Relaxed structures: amorphous Al39Hf33Zr28 oxide

A learned potential made each cell by melting and quenching, and DFT then relaxed it at 0 K.

A cell of the glass, with its volume free (Al14Hf12O65Zr10), relaxed in r2SCAN+rVV10:
101
Lattice="10.6212 0 0 0 10.6212 0 0 0 10.6212" pbc="T T T"
O 10.575 0.251 0.009
Hf 6.668 0.809 0.041
O 3.183 0 0.248
O 5.055 2.13 0.207
O 5.177 4.674 0.156
Hf 8.875 5.297 0.283
O 1.379 8.255 0.325
Zr 7.651 8.31 0.337
O 2.009 3.02 0.671
O 1.918 5.938 0.779
O 7.589 3.906 1.244
Zr 4.311 9.211 1.293
Al 9.641 0.324 1.524
O 7.902 1.11 1.589
O 10.017 2.176 1.607
O 7.991 6.558 1.717
O 6.01 8.112 1.662
O 8.729 9.356 1.801
O 5.498 0.171 1.907
Zr 5.478 3.737 1.907
O 10.219 4.894 1.872
Zr 1.593 4.364 2.043
Al 1.607 7.352 1.971
Al 8.419 2.742 2.321
O 2.698 8.769 2.561
O 0.32 10.418 2.615
O 5.269 5.516 2.692
O 0.012 7.435 2.835
O 3.69 3.502 3.136
O 2.302 6.047 3.169
O 6.667 2.61 3.253
Hf 6.544 7.132 3.326
Hf 9.334 5.859 3.5
Al 1.819 10.062 3.469
Hf 6.471 0.413 3.64
Zr 9.681 9.067 3.713
O 1.266 3.289 3.877
O 8.964 3.431 3.9
O 2.868 0.689 4.034
O 7.392 5.367 4.122
O 8.46 0.261 4.172
Al 2.752 2.398 4.243
O 8.387 7.617 4.178
O 6.099 9.13 4.226
Zr 3.832 5.455 4.283
O 4.94 7.045 4.629
O 0.845 9.291 4.749
Al 10.409 3.399 4.903
O 10.541 5.27 4.962
O 5.397 1.256 5.066
Hf 6.954 3.658 5.14
O 10.564 1.702 5.546
O 5.059 4.265 5.618
Al 8.963 0.935 5.748
Al 5.166 8.491 5.67
O 3.447 9.11 5.79
O 2.925 2.501 6.044
O 2.649 5.575 6.032
Zr 3.997 0.497 6.337
O 7.914 2.248 6.32
Zr 1.556 8.942 6.615
O 7.733 4.693 6.7
O 0.296 7.407 6.699
O 10.257 3.743 6.832
O 5.563 9.823 6.849
O 8.993 10.246 6.814
O 1.874 0.265 6.913
Hf 0.824 5.47 6.894
O 5.386 7.415 7.131
Hf 1.098 2.106 7.272
Zr 3.763 4.357 7.4
Hf 7.007 6.293 7.748
O 8.495 7.473 7.665
O 1.801 3.909 7.927
Hf 8.571 3.362 8.104
O 9.93 1.614 8.449
O 5.544 4.835 8.359
O 4.137 0.269 8.457
Al 10.016 7.553 8.487
O 2.638 8.575 8.518
O 0.049 9.258 8.535
Al 9.322 10.489 8.48
O 4.149 2.783 8.641
Zr 4.794 8.893 8.561
O 0.677 6.338 8.844
O 3.362 5.879 8.875
O 1.816 1.411 9.204
O 7.069 2.365 9.25
O 7.906 5.026 9.168
Al 5.59 3.419 9.502
O 6.275 7.202 9.551
Al 3.584 1.451 9.735
O 9.884 3.803 9.805
Al 2.152 6.839 9.837
O 8.13 10.181 9.77
Al 4.832 6.142 9.868
Hf 1.552 9.86 9.862
O 9.191 7.249 10.17
O 5.745 9.671 10.248
Hf 0.361 2.291 10.438
O 3.942 7.619 10.555

A cell of the glass, with its volume free (Al14Hf11O63Zr10), relaxed in r2SCAN+rVV10:
98
Lattice="10.5654 0 0 0 10.5654 0 0 0 10.5654" pbc="T T T"
Hf 3.458 7.075 0.025
O 1.617 7.76 0.044
O 9.446 3.99 0.102
Zr 0.891 9.61 0.072
O 4.005 2.215 0.23
O 6.63 8.119 0.23
O 4.077 9.017 0.16
O 6.139 0.121 0.358
O 9.653 8.473 0.481
Zr 5.363 3.744 0.565
Zr 2.17 1.897 1.068
O 1.832 3.963 1.146
Al 6.519 6.494 1.097
Al 5.448 9.104 1.285
Al 8.802 5.047 1.385
O 10.499 5.905 1.551
O 1.128 0.026 1.817
O 3.191 6.331 1.9
Al 9.65 7.485 1.901
O 8.156 10.226 1.884
Al 6.763 0.795 2.01
O 6.181 2.456 1.962
O 6.28 4.981 2.12
O 8.128 6.618 2.223
O 5.462 7.556 2.317
O 3.169 1.524 2.735
O 5.659 10.184 2.708
Hf 1.679 5.272 2.797
O 8.641 3.973 2.855
O 3.191 9.138 2.862
O 10.105 8.496 3.226
Al 7.145 3.084 3.287
O 0.769 3.171 3.371
Al 3.818 7.438 3.42
Hf 1.286 9.464 3.59
O 7.575 1.37 3.684
Hf 6.724 6.351 3.829
O 1.996 7.124 3.907
Al 9.937 3.963 4.039
O 2.986 4.292 4.024
Zr 8.659 10.115 3.966
Zr 4.316 10.469 4.116
O 0.112 5.545 4.221
O 10.418 0.288 4.343
O 7.548 8.191 4.279
Hf 2.308 2.365 4.388
O 4.784 6.09 4.354
O 6.414 4.062 4.568
O 2.405 0.269 4.839
Al 4.607 4.351 4.762
O 4.328 8.522 4.87
O 4.348 2.369 4.97
O 7.767 5.987 5.515
O 9.401 3.485 5.598
Hf 0.891 6.838 5.647
O 1.039 8.895 5.629
O 5.206 10.528 5.945
Al 7.956 7.862 5.997
O 8.137 9.837 6.064
O 1.808 2.194 6.318
Zr 7.659 4.174 6.484
O 4.496 4.288 6.622
O 2.725 7.166 6.616
O 9.649 7.419 6.569
Hf 1.402 0.003 6.657
O 6.663 2.321 6.684
Al 4.873 2.493 6.661
O 1.341 5.021 6.699
O 6.394 7.758 6.906
Zr 4.406 8.632 6.886
Hf 6.796 0.297 7.129
O 10.413 1.218 7.333
Hf 0.266 3.25 7.252
Zr 3.142 5.523 7.604
O 2.985 9.952 7.688
O 8.963 3.655 8.035
O 4.536 1.7 8.128
O 7.094 5.285 8.12
Al 9.856 7.761 8.322
O 0.152 9.388 8.375
O 5.595 9.733 8.391
O 4.421 7.143 8.483
Al 9.72 0.352 8.6
O 7.993 0.382 8.732
O 8.221 8.203 8.798
Hf 6.515 7.046 8.855
O 1.037 3.349 9.035
O 10.468 6.272 8.955
Zr 4.265 0.369 9.523
Al 8.089 4.308 9.454
O 2.65 5.476 9.521
O 6.71 3.29 9.918
O 2.227 0.539 10.047
Hf 0.68 4.934 10.167
O 9.879 0.368 10.316
Zr 8.05 9.699 10.441
O 7.791 5.769 10.529
O 5.248 5.856 10.492
